Relaxed structures: Fm-3m RbF(100) on P-421m BaTe3(100)

9 cells of RbF(100) on 4 of BaTe3(100), with [01-3] along [001]; the film is strained by +3.0% and −2.5% in the plane and +0.2% along its normal. The learned potential PET-MAD placed the film on the substrate, for up to three pairs of terminations. DFT then relaxed up to 6 Å on each side of the interface, with the rest of the substrate held and the rest of the film rigid, and the same atoms of each slab alone.

The interface (24 Ba, 63 F, 63 Rb and 72 Te atoms), relaxed in r2SCAN+rVV10:
222
Lattice="-8.8528 0 0 -4.4264 -15.9417 0 0 0 57.6" pbc="T T F"
Te -11.101 -13.96 7.178
Te -6.675 -13.96 7.178
Te -6.675 -5.989 7.178
Te -2.248 -5.989 7.178
Te -9.348 -15.602 8.616
Te -4.922 -15.602 8.616
Te -9.348 -7.631 8.616
Te -4.922 -7.631 8.616
Ba -8.849 -11.967 9.178
Ba -4.422 -11.967 9.178
Ba -8.849 -3.997 9.178
Ba -4.422 -3.997 9.178
Te -11.026 -9.369 10.239
Te -6.599 -9.369 10.239
Te -6.599 -1.398 10.239
Te -2.173 -1.398 10.239
Te -11.057 -13.584 11.304
Te -6.63 -13.584 11.304
Te -6.63 -5.613 11.304
Te -2.204 -5.613 11.304
Te -8.316 -11.956 12.854
Te -3.889 -11.956 12.854
Ba -8.853 -7.971 12.854
Ba -4.426 -7.971 12.854
Te -8.316 -3.985 12.854
Te -3.889 -3.985 12.854
Ba -4.426 0 12.854
Ba 0 0 12.854
Te -11.082 -10.356 14.454
Te -6.655 -10.356 14.454
Te -6.655 -2.385 14.454
Te -2.229 -2.385 14.454
Te -11.05 -14.341 15.238
Te -6.624 -14.341 15.238
Te -6.624 -6.37 15.238
Te -2.197 -6.37 15.238
Ba -8.853 -11.956 16.839
Ba -4.426 -11.956 16.839
Te -9.39 -7.971 16.839
Te -4.964 -7.971 16.839
Ba -8.853 -3.985 16.839
Ba -4.426 -3.985 16.839
Te -4.964 0 16.839
Te -0.537 0 16.839
Te -11.05 -9.572 18.44
Te -6.624 -9.572 18.44
Te -6.624 -1.601 18.44
Te -2.197 -1.601 18.44
Te -11.082 -13.557 19.224
Te -6.655 -13.557 19.224
Te -6.655 -5.586 19.224
Te -2.229 -5.586 19.224
Te -8.316 -11.956 20.824
Te -3.889 -11.956 20.824
Ba -8.853 -7.971 20.824
Ba -4.426 -7.971 20.824
Te -8.316 -3.985 20.824
Te -3.889 -3.985 20.824
Ba -4.426 0 20.824
Ba 0 0 20.824
Te -11.082 -10.356 22.425
Te -6.655 -10.356 22.425
Te -6.655 -2.385 22.425
Te -2.229 -2.385 22.425
Te -11.05 -14.341 23.209
Te -6.624 -14.341 23.209
Te -6.624 -6.37 23.209
Te -2.197 -6.37 23.209
Ba -8.853 -11.956 24.81
Ba -4.426 -11.956 24.81
Te -9.39 -7.971 24.81
Te -4.964 -7.971 24.81
Ba -8.853 -3.985 24.81
Ba -4.426 -3.985 24.81
Te -4.964 0 24.81
Te -0.537 0 24.81
Te -11.064 -9.592 26.361
Te -6.641 -9.587 26.356
Te -6.635 -1.621 26.355
Te -2.216 -1.618 26.361
Te -11.102 -13.365 27.402
Te -6.691 -13.359 27.413
Te -6.696 -5.397 27.415
Te -2.241 -5.384 27.421
Ba -8.857 -8.012 28.53
Ba -4.418 -8.003 28.508
Ba -8.847 -0.034 28.504
Ba -4.424 -0.027 28.522
Te -8.362 -11.659 29.024
Te -3.933 -11.65 28.959
Te -8.372 -3.691 29.001
Te -3.918 -3.658 28.991
Te -6.605 -10.005 30.425
Te -6.609 -2.064 30.43
Te -11.073 -10.081 30.513
Te -2.201 -2.04 30.494
F -9.373 -15.203 33.53
Rb -10.117 -12.517 33.55
F -5.42 -8.101 33.533
Rb -6.678 -14.288 33.569
F -3.966 -13.452 33.627
Rb -4.685 -10.79 33.597
Rb -2.732 -7.213 33.613
F -8.881 -6.362 33.567
Rb -6.184 -5.428 33.552
Rb -9.612 -3.692 33.579
Rb -4.233 -1.947 33.64
F -1.478 -0.99 33.568
Rb -7.641 -0.154 33.645
F -7.424 -11.679 33.733
F -10.803 -9.83 33.735
Rb -8.13 -9.017 33.675
F -3.484 -4.59 33.678
F -6.931 -2.809 33.804
Rb -9.378 -15.19 36.361
F -6.68 -14.324 36.361
Rb -3.978 -13.42 36.389
F -10.13 -12.55 36.363
Rb -7.418 -11.662 36.425
F -4.707 -10.763 36.383
Rb -10.846 -9.888 36.432
F -8.13 -8.984 36.418
Rb -5.431 -8.111 36.365
F -2.738 -7.223 36.381
Rb -8.89 -6.332 36.372
F -6.191 -5.474 36.36
Rb -3.491 -4.567 36.407
F -9.643 -3.686 36.379
F -4.202 -1.897 36.401
Rb -1.5 -1.028 36.373
F -7.652 -0.134 36.399
Rb -6.924 -2.809 36.458
F -9.388 -15.195 39.188
Rb -6.683 -14.31 39.188
F -3.978 -13.424 39.188
Rb -10.125 -12.538 39.188
F -7.42 -11.653 39.188
Rb -4.715 -10.767 39.188
F -10.863 -9.881 39.188
Rb -8.158 -8.996 39.188
F -5.453 -8.11 39.188
Rb -2.748 -7.224 39.188
F -8.896 -6.339 39.188
Rb -6.191 -5.453 39.188
F -3.486 -4.567 39.188
Rb -9.634 -3.682 39.188
F -6.929 -2.796 39.188
Rb -4.224 -1.91 39.188
F -1.519 -1.025 39.188
Rb -7.666 -0.139 39.188
Rb -9.388 -15.195 41.986
F -6.683 -14.31 41.986
Rb -3.978 -13.424 41.986
F -10.125 -12.538 41.986
Rb -7.42 -11.653 41.986
F -4.715 -10.767 41.986
Rb -10.863 -9.881 41.986
F -8.158 -8.996 41.986
Rb -5.453 -8.11 41.986
F -2.748 -7.224 41.986
Rb -8.896 -6.339 41.986
F -6.191 -5.453 41.986
Rb -3.486 -4.567 41.986
F -9.634 -3.682 41.986
Rb -6.929 -2.796 41.986
F -4.224 -1.91 41.986
Rb -1.519 -1.025 41.986
F -7.666 -0.139 41.986
F -9.388 -15.195 44.785
Rb -6.683 -14.31 44.785
F -3.978 -13.424 44.785
Rb -10.125 -12.538 44.785
F -7.42 -11.653 44.785
Rb -4.715 -10.767 44.785
F -10.863 -9.881 44.785
Rb -8.158 -8.996 44.785
F -5.453 -8.11 44.785
Rb -2.748 -7.224 44.785
F -8.896 -6.339 44.785
Rb -6.191 -5.453 44.785
F -3.486 -4.567 44.785
Rb -9.634 -3.682 44.785
F -6.929 -2.796 44.785
Rb -4.224 -1.91 44.785
F -1.519 -1.025 44.785
Rb -7.666 -0.139 44.785
Rb -9.378 -15.188 47.581
F -6.687 -14.308 47.611
Rb -3.968 -13.416 47.581
F -10.13 -12.536 47.611
Rb -7.411 -11.645 47.581
F -4.72 -10.765 47.611
Rb -10.854 -9.874 47.581
F -8.163 -8.994 47.611
Rb -5.444 -8.102 47.581
F -2.753 -7.222 47.611
Rb -8.886 -6.331 47.581
F -6.195 -5.451 47.611
Rb -3.476 -4.56 47.581
F -9.638 -3.68 47.611
Rb -6.919 -2.788 47.581
F -4.228 -1.908 47.611
Rb -1.509 -1.017 47.581
F -7.671 -0.137 47.611
F -9.391 -15.198 50.331
F -3.981 -13.427 50.331
F -7.424 -11.655 50.331
F -10.867 -9.884 50.331
F -5.457 -8.113 50.331
F -8.899 -6.341 50.331
F -3.489 -4.57 50.331
F -6.932 -2.799 50.331
F -1.522 -1.027 50.331
Rb -6.684 -14.31 50.385
Rb -10.127 -12.539 50.385
Rb -4.717 -10.768 50.385
Rb -8.16 -8.996 50.385
Rb -2.75 -7.225 50.385
Rb -6.193 -5.454 50.385
Rb -9.635 -3.683 50.385
Rb -4.225 -1.911 50.385
Rb -7.668 -0.14 50.385

The strained slab of Fm-3m RbF(100) alone (63 F and 63 Rb atoms), relaxed in r2SCAN+rVV10:
126
Lattice="-8.8528 0 0 -4.4264 -15.9417 0 0 0 30.24" pbc="T T F"
Rb -6.7 -14.308 6.719
Rb -10.143 -12.537 6.719
Rb -4.733 -10.765 6.719
Rb -8.175 -8.994 6.719
Rb -2.765 -7.223 6.719
Rb -6.208 -5.452 6.719
Rb -9.651 -3.68 6.719
Rb -4.241 -1.909 6.719
Rb -7.683 -0.138 6.719
F -9.406 -15.194 6.775
F -3.996 -13.423 6.775
F -7.439 -11.652 6.775
F -10.882 -9.88 6.775
F -5.471 -8.109 6.775
F -8.914 -6.338 6.775
F -3.504 -4.566 6.775
F -6.947 -2.795 6.775
F -1.537 -1.024 6.775
Rb -9.404 -15.194 9.53
F -6.7 -14.308 9.5
Rb -3.994 -13.422 9.53
F -10.143 -12.536 9.5
Rb -7.436 -11.651 9.53
F -4.733 -10.765 9.5
Rb -10.879 -9.88 9.53
F -8.176 -8.994 9.5
Rb -5.469 -8.108 9.53
F -2.766 -7.223 9.5
Rb -8.912 -6.337 9.53
F -6.209 -5.451 9.5
Rb -3.502 -4.566 9.53
F -9.651 -3.68 9.5
Rb -6.945 -2.795 9.53
F -4.241 -1.909 9.5
Rb -1.534 -1.023 9.53
F -7.684 -0.137 9.5
F -9.403 -15.194 12.323
Rb -6.698 -14.309 12.323
F -3.993 -13.423 12.323
Rb -10.14 -12.537 12.323
F -7.435 -11.652 12.323
Rb -4.73 -10.766 12.323
F -10.878 -9.88 12.323
Rb -8.173 -8.995 12.323
F -5.468 -8.109 12.323
Rb -2.763 -7.223 12.323
F -8.911 -6.338 12.323
Rb -6.206 -5.452 12.323
F -3.501 -4.566 12.323
Rb -9.649 -3.681 12.323
F -6.944 -2.795 12.323
Rb -4.239 -1.909 12.323
F -1.534 -1.024 12.323
Rb -7.681 -0.138 12.323
Rb -9.403 -15.194 15.122
F -6.698 -14.309 15.122
Rb -3.993 -13.423 15.122
F -10.14 -12.537 15.122
Rb -7.435 -11.652 15.122
F -4.73 -10.766 15.122
Rb -10.878 -9.88 15.122
F -8.173 -8.995 15.122
Rb -5.468 -8.109 15.122
F -2.763 -7.223 15.122
Rb -8.911 -6.338 15.122
F -6.206 -5.452 15.122
Rb -3.501 -4.566 15.122
F -9.649 -3.681 15.122
Rb -6.944 -2.795 15.122
F -4.239 -1.909 15.122
Rb -1.534 -1.024 15.122
F -7.681 -0.138 15.122
F -9.403 -15.194 17.92
Rb -6.698 -14.309 17.92
F -3.993 -13.423 17.92
Rb -10.14 -12.537 17.92
F -7.435 -11.652 17.92
Rb -4.73 -10.766 17.92
F -10.878 -9.88 17.92
Rb -8.173 -8.995 17.92
F -5.468 -8.109 17.92
Rb -2.763 -7.223 17.92
F -8.911 -6.338 17.92
Rb -6.206 -5.452 17.92
F -3.501 -4.566 17.92
Rb -9.649 -3.681 17.92
F -6.944 -2.795 17.92
Rb -4.239 -1.909 17.92
F -1.534 -1.024 17.92
Rb -7.681 -0.138 17.92
Rb -9.393 -15.187 20.716
F -6.702 -14.307 20.746
Rb -3.983 -13.415 20.716
F -10.145 -12.535 20.746
Rb -7.426 -11.644 20.716
F -4.735 -10.764 20.746
Rb -10.869 -9.873 20.716
F -8.178 -8.993 20.746
Rb -5.459 -8.101 20.716
F -2.768 -7.221 20.746
Rb -8.901 -6.33 20.716
F -6.21 -5.45 20.746
Rb -3.491 -4.559 20.716
F -9.653 -3.679 20.746
Rb -6.934 -2.787 20.716
F -4.243 -1.907 20.746
Rb -1.524 -1.016 20.716
F -7.686 -0.136 20.746
F -9.406 -15.197 23.466
Rb -6.699 -14.309 23.521
F -3.996 -13.426 23.466
Rb -10.142 -12.538 23.521
F -7.439 -11.654 23.466
Rb -4.732 -10.767 23.521
F -10.881 -9.883 23.466
Rb -8.175 -8.995 23.521
F -5.471 -8.112 23.466
Rb -2.765 -7.224 23.521
F -8.914 -6.34 23.466
Rb -6.208 -5.453 23.521
F -3.504 -4.569 23.466
Rb -9.65 -3.682 23.521
F -6.947 -2.798 23.466
Rb -4.24 -1.91 23.521
F -1.537 -1.026 23.466
Rb -7.683 -0.139 23.521
